Relaxed structures: P-4m2 InGaP2(100) [zincblende (110)] on Fd-3m ZnGa2O4(110)

2 cells of InGaP2(100) on 1 of ZnGa2O4(110), with [001] along [1-10]; the film is strained by +4.4% and +3.1% in the plane and −1.8% along its normal. The learned potential PET-MAD placed the film on the substrate, for up to three pairs of terminations. DFT then relaxed up to 6 Å on each side of the interface, with the rest of the substrate held and the rest of the film rigid, and the same atoms of each slab alone.

The interface (40 Ga, 12 In, 56 O, 24 P and 14 Zn atoms), relaxed in r2SCAN+rVV10:
146
Lattice="5.8848 0 0 0 8.3223 0 0 0 57.6" pbc="T T F"
O 2.953 4.869 7.285
O 2.944 1.288 7.666
Ga 2.947 3.179 7.708
Zn 2.944 6.181 8.679
O 1.551 2.928 9.035
O 4.336 2.924 9.04
O 1.428 7.407 8.989
O 4.459 7.407 8.99
Ga 1.605 0.915 9.068
Ga 4.281 0.913 9.07
Zn 0 3.943 9.292
O 0.002 0.962 10.174
Ga 0.002 7.223 10.247
O 2.943 1.165 10.439
Ga 2.942 3.124 10.521
O 2.942 5.07 10.55
O 0.001 5.299 10.563
Zn 0 2.032 11.885
O 1.576 3.222 11.921
O 4.307 3.221 11.922
Ga 1.485 5.237 11.903
Ga 4.399 5.237 11.902
O 1.31 7.183 11.887
O 4.574 7.184 11.888
Zn 2.942 8.228 11.961
O 2.942 5.106 13.232
O 0 5.296 13.232
Ga 2.942 3.121 13.366
Ga 0 7.282 13.366
O 0 0.945 13.5
O 2.942 1.135 13.5
Ga 1.471 1.04 14.837
Ga 4.414 1.04 14.837
O 1.605 3.026 14.837
O 4.279 3.026 14.837
Zn 0 4.161 14.837
Zn 2.942 6.242 14.837
O 1.337 7.377 14.837
O 4.548 7.377 14.837
O 0 0.945 16.174
O 2.942 1.135 16.174
Ga 2.942 3.121 16.308
Ga 0 7.282 16.308
O 2.942 5.106 16.443
O 0 5.296 16.443
Zn 2.942 0 17.779
Zn 0 2.081 17.779
O 1.605 3.216 17.779
O 4.279 3.216 17.779
Ga 1.471 5.202 17.779
Ga 4.414 5.202 17.779
O 1.337 7.187 17.779
O 4.548 7.187 17.779
O 2.942 5.106 19.116
O 0 5.296 19.116
Ga 2.942 3.121 19.251
Ga 0 7.282 19.251
O 0 0.945 19.385
O 2.942 1.135 19.385
Ga 1.471 1.04 20.722
Ga 4.414 1.04 20.722
O 1.605 3.026 20.722
O 4.279 3.026 20.722
Zn 0 4.161 20.722
Zn 2.942 6.242 20.722
O 1.337 7.377 20.722
O 4.548 7.377 20.722
O 0 0.945 22.059
O 2.942 1.135 22.059
Ga 2.942 3.121 22.193
Ga 0 7.282 22.193
O 2.942 5.106 22.327
O 0 5.296 22.327
O 1.586 3.212 23.615
O 4.3 3.21 23.62
Ga 4.409 5.215 23.65
O 4.553 7.181 23.65
Zn 2.939 8.274 23.639
Zn 0 2.041 23.694
Ga 1.468 5.218 23.67
O 1.308 7.187 23.725
Ga 2.941 3.079 25.01
O 2.942 5.085 24.98
O 5.877 5.31 25.003
O 2.952 1.116 25.218
Ga 5.812 7.248 25.24
O 0.014 0.902 25.344
O 1.511 3.029 26.424
Ga 1.526 1.021 26.507
O 4.283 2.999 26.454
Zn 5.821 4.224 26.609
O 4.46 7.403 26.557
Ga 4.369 0.972 26.692
Zn 3.009 6.163 26.664
O 1.402 7.411 26.844
Ga 2.909 3.242 27.729
O 2.801 1.359 27.915
O 2.776 4.962 28.192
Ga 0.93 7.221 28.733
P 5.66 1.046 28.785
P 5.73 5.089 28.757
Ga 0.708 3.074 29.526
In 3.749 5.216 30.34
In 3.881 0.917 30.631
P 2.327 7.265 30.655
P 2.502 3.049 30.938
P 5.449 5.169 32.516
P 5.538 0.98 32.613
Ga 0.938 7.197 32.642
Ga 0.882 3.118 32.743
In 3.901 0.992 34.583
P 2.358 3.075 34.58
In 3.901 5.153 34.583
P 2.358 7.236 34.58
P 5.544 0.984 36.538
Ga 0.972 3.067 36.536
P 5.544 5.145 36.538
Ga 0.972 7.228 36.536
In 3.901 0.992 38.494
P 2.358 3.075 38.492
In 3.901 5.153 38.494
P 2.358 7.236 38.492
P 5.544 0.984 40.449
Ga 0.972 3.067 40.448
P 5.544 5.145 40.449
Ga 0.972 7.228 40.448
In 3.901 0.992 42.406
P 2.358 3.075 42.404
In 3.901 5.153 42.406
P 2.358 7.236 42.404
P 5.544 0.984 44.361
Ga 0.972 3.067 44.36
P 5.544 5.145 44.361
Ga 0.972 7.228 44.36
In 3.893 0.988 46.296
P 2.331 3.069 46.319
In 3.893 5.149 46.296
P 2.331 7.23 46.319
P 5.532 0.987 48.313
Ga 0.957 3.068 48.312
P 5.532 5.148 48.313
Ga 0.957 7.229 48.312
In 3.498 0.987 49.805
In 3.498 5.148 49.805
P 2.193 3.066 50.348
P 2.193 7.228 50.348

The strained slab of P-4m2 InGaP2(100) [zincblende (110)] alone (12 Ga, 12 In and 24 P atoms), relaxed in r2SCAN+rVV10:
48
Lattice="5.8848 0 0 0 8.3223 0 0 0 35.84" pbc="T T F"
P 5.45 1.002 6.99
P 5.448 5.164 6.989
Ga 0.578 3.084 7.67
Ga 0.579 7.244 7.67
In 3.901 1.003 9.047
In 3.9 5.164 9.046
P 2.374 3.083 9.194
P 2.374 7.245 9.194
P 5.506 1.003 11.086
Ga 0.944 3.084 11.143
P 5.505 5.164 11.086
Ga 0.945 7.244 11.143
In 3.89 1 13.073
P 2.347 3.083 13.071
In 3.89 5.161 13.073
P 2.347 7.245 13.071
P 5.533 0.992 15.028
Ga 0.961 3.075 15.027
P 5.533 5.153 15.028
Ga 0.961 7.236 15.027
In 3.89 1 16.985
P 2.347 3.083 16.983
In 3.89 5.161 16.985
P 2.347 7.245 16.983
P 5.533 0.992 18.94
Ga 0.961 3.075 18.939
P 5.533 5.153 18.94
Ga 0.961 7.236 18.939
In 3.89 1 20.896
P 2.347 3.083 20.894
In 3.89 5.161 20.896
P 2.347 7.245 20.894
P 5.533 0.992 22.852
Ga 0.961 3.075 22.85
P 5.533 5.153 22.852
Ga 0.961 7.236 22.85
In 3.883 0.996 24.786
P 2.32 3.077 24.81
In 3.883 5.157 24.786
P 2.32 7.238 24.81
P 5.521 0.995 26.804
Ga 0.946 3.076 26.803
P 5.521 5.156 26.804
Ga 0.946 7.237 26.803
In 3.487 0.995 28.295
In 3.487 5.156 28.295
P 2.183 3.075 28.839
P 2.183 7.236 28.839

The interface (40 Ga, 12 In, 56 O, 24 P and 14 Zn atoms), relaxed in r2SCAN+rVV10:
146
Lattice="5.8848 0 0 0 8.3223 0 0 0 57.6" pbc="T T F"
O 2.953 4.869 6.82
O 2.944 1.288 7.2
Ga 2.947 3.179 7.243
Zn 2.944 6.181 8.214
O 1.428 7.407 8.524
O 4.459 7.407 8.525
Ga 1.605 0.915 8.602
Ga 4.281 0.913 8.605
O 1.551 2.928 8.57
O 4.336 2.924 8.575
Zn 0 3.943 8.827
O 0.002 0.962 9.709
Ga 0.002 7.223 9.782
O 2.943 1.165 9.974
Ga 2.942 3.124 10.055
O 2.942 5.07 10.085
O 0.001 5.299 10.097
Zn 0 2.032 11.42
Ga 1.485 5.237 11.438
Ga 4.399 5.237 11.437
O 1.31 7.183 11.422
O 4.574 7.184 11.423
O 1.576 3.222 11.456
O 4.307 3.221 11.457
Zn 2.942 8.228 11.496
O 2.942 5.106 12.766
O 0 5.296 12.766
Ga 2.942 3.121 12.901
Ga 0 7.282 12.901
O 0 0.945 13.035
O 2.942 1.135 13.035
Ga 1.471 1.04 14.372
Ga 4.414 1.04 14.372
O 1.605 3.026 14.372
O 4.279 3.026 14.372
Zn 0 4.161 14.372
Zn 2.942 6.242 14.372
O 1.337 7.377 14.372
O 4.548 7.377 14.372
O 0 0.945 15.709
O 2.942 1.135 15.709
Ga 2.942 3.121 15.843
Ga 0 7.282 15.843
O 2.942 5.106 15.977
O 0 5.296 15.977
Zn 2.942 0 17.314
Zn 0 2.081 17.314
O 1.605 3.216 17.314
O 4.279 3.216 17.314
Ga 1.471 5.202 17.314
Ga 4.414 5.202 17.314
O 1.337 7.187 17.314
O 4.548 7.187 17.314
O 2.942 5.106 18.651
O 0 5.296 18.651
Ga 2.942 3.121 18.785
Ga 0 7.282 18.785
O 0 0.945 18.92
O 2.942 1.135 18.92
Ga 1.471 1.04 20.257
Ga 4.414 1.04 20.257
O 1.605 3.026 20.257
O 4.279 3.026 20.257
Zn 0 4.161 20.257
Zn 2.942 6.242 20.257
O 1.337 7.377 20.257
O 4.548 7.377 20.257
O 0 0.945 21.594
O 2.942 1.135 21.594
Ga 2.942 3.121 21.728
Ga 0 7.282 21.728
O 2.942 5.106 21.862
O 0 5.296 21.862
O 1.585 3.225 23.145
Zn 2.943 8.228 23.132
Zn 5.883 2.071 23.201
O 4.297 3.223 23.159
Ga 1.459 5.213 23.206
Ga 4.421 5.215 23.201
O 1.307 7.168 23.206
O 4.574 7.169 23.205
O 2.944 5.087 24.509
Ga 2.938 3.128 24.551
O 5.872 5.255 24.628
O 2.947 1.165 24.658
Ga 5.876 7.21 24.815
O 5.866 0.995 24.877
Ga 1.553 0.974 25.956
Ga 4.303 0.975 26.022
O 1.556 2.994 25.966
O 1.423 7.452 26.043
O 4.273 2.958 26.061
Zn 2.961 6.281 26.118
O 4.461 7.469 26.058
Zn 5.849 4.094 26.287
Ga 2.866 3.275 27.328
O 2.841 1.336 27.454
O 2.954 5.048 27.627
P 0.292 3.596 28.877
P 0.124 7.744 28.937
In 1.683 5.745 29.229
In 1.643 1.326 29.38
Ga 4.821 3.64 30.918
P 3.549 1.536 31.004
P 3.517 5.705 30.989
Ga 4.86 7.759 30.99
P 0.322 3.606 32.914
In 1.88 1.534 32.971
In 1.884 5.674 32.962
P 0.345 7.764 32.967
P 3.529 1.52 34.911
Ga 4.842 3.603 34.91
P 3.529 5.681 34.911
Ga 4.842 7.764 34.91
In 1.886 1.528 36.867
P 0.343 3.612 36.865
In 1.886 5.689 36.867
P 0.343 7.773 36.865
P 3.529 1.52 38.822
Ga 4.842 3.603 38.821
P 3.529 5.681 38.822
Ga 4.842 7.764 38.821
In 1.886 1.528 40.779
P 0.343 3.612 40.777
In 1.886 5.689 40.779
P 0.343 7.773 40.777
P 3.529 1.52 42.734
Ga 4.842 3.603 42.733
P 3.529 5.681 42.734
Ga 4.842 7.764 42.733
In 1.886 1.528 44.691
P 0.343 3.612 44.689
In 1.886 5.689 44.691
P 0.343 7.773 44.689
Ga 4.823 3.614 46.615
Ga 4.823 7.775 46.615
P 3.498 1.533 46.673
P 3.498 5.694 46.673
P 0.364 3.613 48.561
P 0.364 7.774 48.561
In 1.889 1.532 48.707
In 1.889 5.693 48.707
Ga 4.476 3.612 50.104
Ga 4.476 7.773 50.104
P 3.44 1.529 50.761
P 3.44 5.69 50.761

The strained slab of P-4m2 InGaP2(100) [zincblende (110)] alone (12 Ga, 12 In and 24 P atoms), relaxed in r2SCAN+rVV10:
48
Lattice="5.8848 0 0 0 8.3223 0 0 0 35.84" pbc="T T F"
P 0.186 3.569 7.006
P 0.186 7.73 7.006
In 1.491 1.488 7.546
In 1.49 5.65 7.547
P 3.53 1.489 9.032
Ga 4.844 3.57 9.03
P 3.528 5.65 9.033
Ga 4.844 7.731 9.03
In 1.883 1.49 11.041
P 0.323 3.57 11.032
In 1.882 5.651 11.041
P 0.323 7.732 11.032
P 3.529 1.486 12.989
Ga 4.842 3.569 12.988
P 3.529 5.648 12.989
Ga 4.842 7.73 12.988
In 1.886 1.494 14.946
P 0.343 3.578 14.944
In 1.886 5.655 14.946
P 0.343 7.739 14.944
P 3.529 1.486 16.901
Ga 4.842 3.569 16.899
P 3.529 5.648 16.901
Ga 4.842 7.73 16.899
In 1.886 1.494 18.857
P 0.343 3.578 18.855
In 1.886 5.655 18.857
P 0.343 7.739 18.855
P 3.529 1.486 20.812
Ga 4.842 3.569 20.811
P 3.529 5.648 20.812
Ga 4.842 7.73 20.811
In 1.886 1.494 22.769
P 0.343 3.578 22.767
In 1.886 5.655 22.769
P 0.343 7.739 22.767
Ga 4.823 3.58 24.693
Ga 4.823 7.741 24.693
P 3.498 1.499 24.752
P 3.498 5.66 24.752
P 0.364 3.579 26.64
P 0.364 7.74 26.64
In 1.888 1.498 26.785
In 1.888 5.66 26.785
Ga 4.476 3.578 28.182
Ga 4.476 7.739 28.182
P 3.44 1.495 28.839
P 3.44 5.656 28.839
